Relaxed structures from a DFT study of the aqueous cleavage of the Hf-O bond of Hf(OH)3-OZr(OH)3 (a cluster model of doped or mixed HfO2) by HCl; 3 further explicit waters, its parts already together

They can include metastable forms and fragments. Learned potentials proposed many of the starting structures.

The reactants' complex (1 Cl, 13 H, 1 Hf, 10 O and 1 Zr atoms, singlet), relaxed in B3LYP-D4 in a continuum of water:
26
pbc="F F F"
O 1.848 2.348 -1.567
Zr 1.5 1.614 0.255
O -0.213 2.378 0.967
O 2.952 2.562 1.195
O 0.528 -0.051 -0.708
Hf -0.928 -1.51 -0.056
O -0.051 -3.047 -1
O 0.082 -1.702 1.723
O -1.938 0.382 0.757
Cl 0.217 0.569 -3.757
O -2.656 -2.412 0.358
O 2.103 -0.126 1.519
O -1.93 -0.778 -1.996
H 1.406 1.98 -2.359
H -0.283 3.039 1.671
H 3.764 2.495 1.713
H 0.842 -3.047 -1.371
H -0.38 -1.562 2.563
H -1.367 1.19 0.914
H -2.471 -1.429 -2.471
H -3.588 -2.176 0.435
H 2.537 0.063 2.366
H -2.526 0.289 1.523
H 0.533 0.083 -1.687
H 1.354 -0.802 1.687
H -1.337 -0.351 -2.673

The products' complex (1 Cl, 13 H, 1 Hf, 10 O and 1 Zr atoms, singlet), relaxed in B3LYP-D4 in a continuum of water:
26
pbc="F F F"
O -1.391 1.527 -0.947
Zr -1.28 1.846 1.072
O -3.208 1.884 1.398
O -0.818 3.703 1.687
O -0.826 0.167 2.147
Hf 1.187 -1.992 -0.97
O 2.429 -1.978 -2.533
O 2.012 -0.494 0.198
O -0.535 -1.785 0.453
Cl -0.524 -3.558 -2.067
O 2.121 -3.454 0.019
O 0.958 1.785 0.675
O 0.139 -0.27 -1.993
H -2.257 1.545 -1.381
H -4.163 1.949 1.495
H -1.517 4.341 1.892
H 2.395 -1.532 -3.389
H 2.579 -0.755 0.937
H -0.639 -1.041 1.135
H 0.557 0.129 -2.77
H 1.993 -3.784 0.917
H 1.359 2.448 0.093
H -1.413 -2.15 0.27
H -0.088 0.153 2.775
H 1.4 0.883 0.467
H -0.469 0.432 -1.579

An intermediate (1 Cl, 13 H, 1 Hf, 10 O and 1 Zr atoms, singlet), relaxed in B3LYP-D4 in a continuum of water:
26
pbc="F F F"
O -1.574 -1.092 0.711
Zr -0.981 -0.672 -1.426
O -2.856 -1.244 -1.83
O -1.323 1.341 -1.42
O 0.867 -0.266 -0.352
Hf 1.587 0.953 1.323
O 3.001 -0.329 1.942
O 1.906 2.391 2.7
O 0.019 0.054 2.326
Cl 3.224 1.974 -0.387
O 0.091 2.441 0.447
O -0.132 -0.926 -3.206
O -0.314 -2.909 -1.13
H -2.507 -0.986 0.952
H -3.622 -1.463 -1.283
H -2.2 1.723 -1.567
H 3.948 -0.332 1.75
H 1.44 3.233 2.785
H -0.357 0.476 3.111
H -0.412 -3.512 -1.885
H -0.485 2.09 -0.31
H 0.398 3.323 0.189
H 0.353 -1.635 -3.648
H 1.612 -0.616 -0.865
H -1.001 -0.639 1.432
H -0.682 -3.377 -0.362
